Relaxed surfaces of NiSe2 (Pnnm)

Miller indices refer to the conventional cell with roughly a = 4.9 Å, b = 6.0 Å, c = 3.6 Å. A slab's termination, or an adsorbate's site, needn't be the most stable one. Unless it was free, the lattice is the bulk crystal's, which may come from another functional.

A (010) slab (16 Ni and 32 Se atoms), relaxed in r2SCAN:
48
Lattice="4.9458 0 0 0 14.9639 0 0 0 24.5264" pbc="T T F"
Se 1.396 1.806 6.994
Se 1.356 5.544 7.041
Se 1.396 9.288 6.994
Se 1.356 13.026 7.041
Ni 0.058 3.66 7.892
Ni 0.057 7.431 7.868
Ni 0.058 11.142 7.892
Ni 0.057 14.913 7.868
Se 3.435 5.559 8.276
Se 3.435 13.04 8.276
Se 3.378 1.799 8.364
Se 3.378 9.281 8.364
Se 0.999 7.418 10.046
Se 0.999 14.9 10.046
Se 1.014 3.627 10.072
Se 1.014 11.109 10.072
Ni 2.513 5.553 10.699
Ni 2.513 13.035 10.699
Ni 2.51 1.768 10.781
Ni 2.51 9.25 10.781
Se 4.001 3.681 11.445
Se 4.001 11.163 11.445
Se 4.015 7.395 11.494
Se 4.015 14.877 11.494
Se 1.542 5.529 13.032
Se 1.542 13.011 13.032
Se 1.528 1.761 13.081
Se 1.528 9.243 13.081
Ni 0.037 3.675 13.745
Ni 0.037 11.157 13.745
Ni 0.04 7.371 13.827
Ni 0.04 14.853 13.827
Se 3.487 1.816 14.455
Se 3.472 5.506 14.481
Se 3.487 9.298 14.455
Se 3.472 12.988 14.481
Se 0.906 3.644 16.162
Se 0.906 11.126 16.162
Se 0.963 7.366 16.251
Se 0.963 14.848 16.251
Ni 2.53 1.782 16.634
Ni 2.53 9.264 16.634
Ni 2.53 5.493 16.658
Ni 2.53 12.975 16.658
Se 3.869 3.637 17.532
Se 3.829 7.38 17.485
Se 3.869 11.119 17.532
Se 3.829 14.862 17.485

A (010) slab with CO added as an adsorbate (1 C, 16 Ni, 1 O and 32 Se atoms), relaxed in r2SCAN with the first 32 atoms held:
50
Lattice="4.9458 0 0 0 14.9639 0 0 0 24.5264" pbc="T T F"
Se 1.396 1.806 5.744
Se 1.396 9.288 5.744
Se 1.356 5.544 5.791
Se 1.356 13.026 5.791
Ni 0.058 3.66 6.642
Ni 0.057 7.431 6.618
Ni 0.058 11.142 6.642
Ni 0.057 14.913 6.618
Se 3.435 5.559 7.026
Se 3.435 13.04 7.026
Se 3.378 1.799 7.114
Se 3.378 9.281 7.114
Se 1.014 3.627 8.822
Se 0.999 7.418 8.796
Se 1.014 11.109 8.822
Se 0.999 14.9 8.796
Ni 2.513 5.553 9.449
Ni 2.513 13.035 9.449
Ni 2.51 1.768 9.531
Ni 2.51 9.25 9.531
Se 4.001 3.681 10.195
Se 4.015 7.395 10.244
Se 4.001 11.163 10.195
Se 4.015 14.877 10.244
Se 1.528 1.761 11.831
Se 1.542 5.529 11.782
Se 1.528 9.243 11.831
Se 1.542 13.011 11.782
Ni 0.037 3.675 12.495
Ni 0.037 11.157 12.495
Ni 0.04 7.371 12.577
Ni 0.04 14.853 12.577
Se 3.49 1.814 13.201
Se 3.475 5.502 13.222
Se 3.482 12.994 13.218
Se 3.459 9.294 13.259
Se 0.916 3.631 14.91
Se 0.959 7.307 14.923
Se 0.948 11.159 14.854
Se 0.974 14.855 14.994
Ni 2.535 1.782 15.381
Ni 2.55 5.463 15.406
Ni 2.558 12.995 15.397
Ni 2.484 9.274 15.613
Se 3.84 14.88 16.237
Se 3.882 3.616 16.289
Se 3.937 7.292 16.26
Se 3.991 11.217 16.299
C 1.851 9.282 17.354
O 1.555 9.264 18.449

A (010) slab with CO added as an adsorbate (1 C, 16 Ni, 1 O and 32 Se atoms), relaxed in r2SCAN with the first 32 atoms held:
50
Lattice="4.9458 0 0 0 14.9639 0 0 0 24.5264" pbc="T T F"
Se 1.396 1.806 5.744
Se 1.396 9.288 5.744
Se 1.356 5.544 5.791
Se 1.356 13.026 5.791
Ni 0.058 3.66 6.642
Ni 0.057 7.431 6.618
Ni 0.058 11.142 6.642
Ni 0.057 14.913 6.618
Se 3.435 5.559 7.026
Se 3.435 13.04 7.026
Se 3.378 1.799 7.114
Se 3.378 9.281 7.114
Se 1.014 3.627 8.822
Se 0.999 7.418 8.796
Se 1.014 11.109 8.822
Se 0.999 14.9 8.796
Ni 2.513 5.553 9.449
Ni 2.513 13.035 9.449
Ni 2.51 1.768 9.531
Ni 2.51 9.25 9.531
Se 4.001 3.681 10.195
Se 4.015 7.395 10.244
Se 4.001 11.163 10.195
Se 4.015 14.877 10.244
Se 1.528 1.761 11.831
Se 1.542 5.529 11.782
Se 1.528 9.243 11.831
Se 1.542 13.011 11.782
Ni 0.037 3.675 12.495
Ni 0.037 11.157 12.495
Ni 0.04 7.371 12.577
Ni 0.04 14.853 12.577
Se 3.487 1.815 13.204
Se 3.471 5.507 13.232
Se 3.486 9.298 13.205
Se 3.471 12.989 13.231
Se 0.905 3.643 14.908
Se 0.905 11.127 14.911
Se 0.96 7.369 15
Se 0.961 14.848 14.997
Ni 2.534 1.785 15.386
Ni 2.533 5.494 15.408
Ni 2.528 9.266 15.384
Ni 2.532 12.978 15.41
Se 3.828 7.386 16.239
Se 3.833 14.862 16.238
Se 3.867 3.636 16.28
Se 3.868 11.12 16.281
C 3.418 2.231 19.716
O 3.743 3.251 20.066

A (010) slab with H added as an adsorbate (1 H, 16 Ni and 32 Se atoms, net moment 1 μB), relaxed in r2SCAN with the first 32 atoms held:
49
Lattice="4.9458 0 0 0 14.9639 0 0 0 24.5264" pbc="T T F"
Se 1.396 1.806 5.744
Se 1.396 9.288 5.744
Se 1.356 5.544 5.791
Se 1.356 13.026 5.791
Ni 0.058 3.66 6.642
Ni 0.057 7.431 6.618
Ni 0.058 11.142 6.642
Ni 0.057 14.913 6.618
Se 3.435 5.559 7.026
Se 3.435 13.04 7.026
Se 3.378 1.799 7.114
Se 3.378 9.281 7.114
Se 1.014 3.627 8.822
Se 0.999 7.418 8.796
Se 1.014 11.109 8.822
Se 0.999 14.9 8.796
Ni 2.513 5.553 9.449
Ni 2.513 13.035 9.449
Ni 2.51 1.768 9.531
Ni 2.51 9.25 9.531
Se 4.001 3.681 10.195
Se 4.015 7.395 10.244
Se 4.001 11.163 10.195
Se 4.015 14.877 10.244
Se 1.528 1.761 11.831
Se 1.542 5.529 11.782
Se 1.528 9.243 11.831
Se 1.542 13.011 11.782
Ni 0.037 3.675 12.495
Ni 0.037 11.157 12.495
Ni 0.04 7.371 12.577
Ni 0.04 14.853 12.577
Se 3.489 1.814 13.205
Se 3.479 5.505 13.226
Se 3.472 9.274 13.222
Se 3.476 12.987 13.224
Se 0.921 3.659 14.918
Se 0.916 11.113 14.874
Se 0.986 7.373 14.953
Se 0.965 14.841 14.998
Ni 2.538 1.786 15.388
Ni 2.567 5.516 15.411
Ni 2.52 9.276 15.417
Ni 2.537 12.954 15.401
Se 3.895 7.397 16.242
Se 3.837 14.849 16.237
Se 3.886 3.645 16.288
Se 3.885 11.091 16.264
H 2.021 9.285 16.772

A (010) slab with H added as an adsorbate (1 H, 16 Ni and 32 Se atoms, net moment 0.1 μB), relaxed in r2SCAN with the first 32 atoms held:
49
Lattice="4.9458 0 0 0 14.9639 0 0 0 24.5264" pbc="T T F"
Se 1.396 1.806 5.744
Se 1.396 9.288 5.744
Se 1.356 5.544 5.791
Se 1.356 13.026 5.791
Ni 0.058 3.66 6.642
Ni 0.057 7.431 6.618
Ni 0.058 11.142 6.642
Ni 0.057 14.913 6.618
Se 3.435 5.559 7.026
Se 3.435 13.04 7.026
Se 3.378 1.799 7.114
Se 3.378 9.281 7.114
Se 1.014 3.627 8.822
Se 0.999 7.418 8.796
Se 1.014 11.109 8.822
Se 0.999 14.9 8.796
Ni 2.513 5.553 9.449
Ni 2.513 13.035 9.449
Ni 2.51 1.768 9.531
Ni 2.51 9.25 9.531
Se 4.001 3.681 10.195
Se 4.015 7.395 10.244
Se 4.001 11.163 10.195
Se 4.015 14.877 10.244
Se 1.528 1.761 11.831
Se 1.542 5.529 11.782
Se 1.528 9.243 11.831
Se 1.542 13.011 11.782
Ni 0.037 3.675 12.495
Ni 0.037 11.157 12.495
Ni 0.04 7.371 12.577
Ni 0.04 14.853 12.577
Se 3.496 1.802 13.202
Se 3.472 5.503 13.234
Se 3.486 9.298 13.209
Se 3.482 12.988 13.225
Se 0.911 3.622 14.925
Se 0.906 11.152 14.921
Se 1.037 14.864 14.878
Se 0.945 7.368 14.992
Ni 2.518 1.825 15.346
Ni 2.511 5.488 15.406
Ni 2.509 9.276 15.383
Ni 2.516 12.938 15.378
Se 3.812 7.382 16.237
Se 3.827 3.625 16.286
Se 3.831 11.135 16.298
Se 3.674 14.877 16.303
H 4.567 14.883 17.497

A (010) slab with H added as an adsorbate (1 H, 16 Ni and 32 Se atoms, net moment 1 μB), relaxed in r2SCAN with the first 32 atoms held:
49
Lattice="4.9458 0 0 0 14.9639 0 0 0 24.5264" pbc="T T F"
Se 1.396 1.806 5.744
Se 1.396 9.288 5.744
Se 1.356 5.544 5.791
Se 1.356 13.026 5.791
Ni 0.058 3.66 6.642
Ni 0.057 7.431 6.618
Ni 0.058 11.142 6.642
Ni 0.057 14.913 6.618
Se 3.435 5.559 7.026
Se 3.435 13.04 7.026
Se 3.378 1.799 7.114
Se 3.378 9.281 7.114
Se 1.014 3.627 8.822
Se 0.999 7.418 8.796
Se 1.014 11.109 8.822
Se 0.999 14.9 8.796
Ni 2.513 5.553 9.449
Ni 2.513 13.035 9.449
Ni 2.51 1.768 9.531
Ni 2.51 9.25 9.531
Se 4.001 3.681 10.195
Se 4.015 7.395 10.244
Se 4.001 11.163 10.195
Se 4.015 14.877 10.244
Se 1.528 1.761 11.831
Se 1.542 5.529 11.782
Se 1.528 9.243 11.831
Se 1.542 13.011 11.782
Ni 0.037 3.675 12.495
Ni 0.037 11.157 12.495
Ni 0.04 7.371 12.577
Ni 0.04 14.853 12.577
Se 3.506 1.816 13.241
Se 3.499 9.289 13.204
Se 3.486 12.994 13.231
Se 3.504 5.47 13.266
H 0.608 3.648 13.922
Se 0.943 11.145 14.935
Se 1.042 7.334 14.983
Se 1.04 14.896 14.989
Ni 2.575 9.257 15.392
Ni 2.575 12.993 15.424
Ni 2.632 1.691 15.498
Ni 2.681 5.519 15.513
Se 1.215 3.573 15.591
Se 3.957 7.397 16.285
Se 3.882 11.134 16.292
Se 3.927 14.858 16.326
Se 3.853 3.539 16.494

A (010) slab with H added as an adsorbate (1 H, 16 Ni and 32 Se atoms, net moment 3 μB), relaxed in HSE06+D4 with the first 32 atoms held:
49
Lattice="4.9458 0 0 0 14.9639 0 0 0 24.5264" pbc="T T F"
Se 1.396 1.806 5.744
Se 1.396 9.288 5.744
Se 1.356 5.544 5.791
Se 1.356 13.026 5.791
Ni 0.058 3.66 6.642
Ni 0.057 7.431 6.618
Ni 0.058 11.142 6.642
Ni 0.057 14.913 6.618
Se 3.435 5.559 7.026
Se 3.435 13.04 7.026
Se 3.378 1.799 7.114
Se 3.378 9.281 7.114
Se 1.014 3.627 8.822
Se 0.999 7.418 8.796
Se 1.014 11.109 8.822
Se 0.999 14.9 8.796
Ni 2.513 5.553 9.449
Ni 2.513 13.035 9.449
Ni 2.51 1.768 9.531
Ni 2.51 9.25 9.531
Se 4.001 3.681 10.195
Se 4.015 7.395 10.244
Se 4.001 11.163 10.195
Se 4.015 14.877 10.244
Se 1.528 1.761 11.831
Se 1.542 5.529 11.782
Se 1.528 9.243 11.831
Se 1.542 13.011 11.782
Ni 0.037 3.675 12.495
Ni 0.037 11.157 12.495
Ni 0.04 7.371 12.577
Ni 0.04 14.853 12.577
Se 3.432 1.818 13.216
Se 3.438 5.515 13.199
Se 3.45 9.278 13.183
Se 3.433 12.996 13.196
Se 0.916 3.67 14.849
Se 0.838 7.294 14.949
Se 0.881 11.12 14.903
Se 0.855 14.925 14.942
Ni 2.378 1.874 15.387
Ni 2.377 5.444 15.404
Ni 2.505 9.209 15.412
Ni 2.505 12.99 15.43
Se 3.823 0.044 16.237
Se 3.799 7.24 16.256
Se 3.918 11.116 16.302
Se 3.267 3.643 16.805
H 2.051 3.676 17.651

A (120) slab (20 Ni and 40 Se atoms), relaxed in r2SCAN+rVV10:
60
Lattice="7.4431 0 0 0 11.5576 0 0 0 26.7813" pbc="T T F"
Se 5.559 9.702 7.884
Se 1.856 6.834 8.018
Se 5.58 6.812 8.031
Se 3.767 3.939 8.132
Se 7.366 3.936 8.139
Se 0.007 1.579 8.386
Se 3.657 1.586 8.363
Se 1.85 9.849 8.35
Ni 3.721 8.294 8.451
Ni 7.431 8.299 8.458
Ni 5.538 0.285 8.668
Ni 1.851 4.833 9.527
Ni 5.573 4.839 9.577
Se 1.895 10.965 10.542
Ni 0.057 1.154 10.839
Ni 3.76 1.154 10.811
Se 3.717 8.101 10.788
Se 7.402 8.11 10.795
Se 5.634 11.108 10.782
Se 3.715 5.69 10.945
Se 7.424 5.701 10.949
Se 1.909 2.791 10.979
Se 5.63 2.825 11.018
Ni 1.833 9.026 12.116
Ni 5.557 9.006 12.106
Se 1.915 3.695 13.207
Se 5.634 3.713 13.235
Se 0.014 0.786 13.312
Se 3.693 0.774 13.283
Ni 0.057 5.359 13.389
Ni 3.779 5.357 13.389
Se 1.912 7.002 13.542
Se 3.736 9.929 13.465
Se 7.414 9.941 13.495
Se 5.636 7.02 13.57
Ni 1.835 1.709 14.672
Ni 5.554 1.689 14.662
Se 3.702 5.014 15.828
Se 7.437 5.025 15.833
Se 1.909 7.89 15.759
Se 5.63 7.924 15.798
Ni 3.778 9.561 15.939
Se 3.68 2.606 15.983
Se 7.439 2.614 15.989
Ni 0.038 9.561 15.966
Se 1.912 11.165 15.996
Se 5.616 11.308 16.235
Ni 1.852 5.877 17.2
Ni 5.573 5.882 17.25
Ni 1.817 10.43 18.109
Ni 0 2.421 18.327
Ni 3.71 2.417 18.319
Se 5.571 0.866 18.426
Se 3.729 9.136 18.391
Se 7.379 9.128 18.413
Se 0.045 6.776 18.645
Se 3.644 6.779 18.639
Se 1.859 3.903 18.746
Se 5.577 3.881 18.76
Se 1.837 1.013 18.893
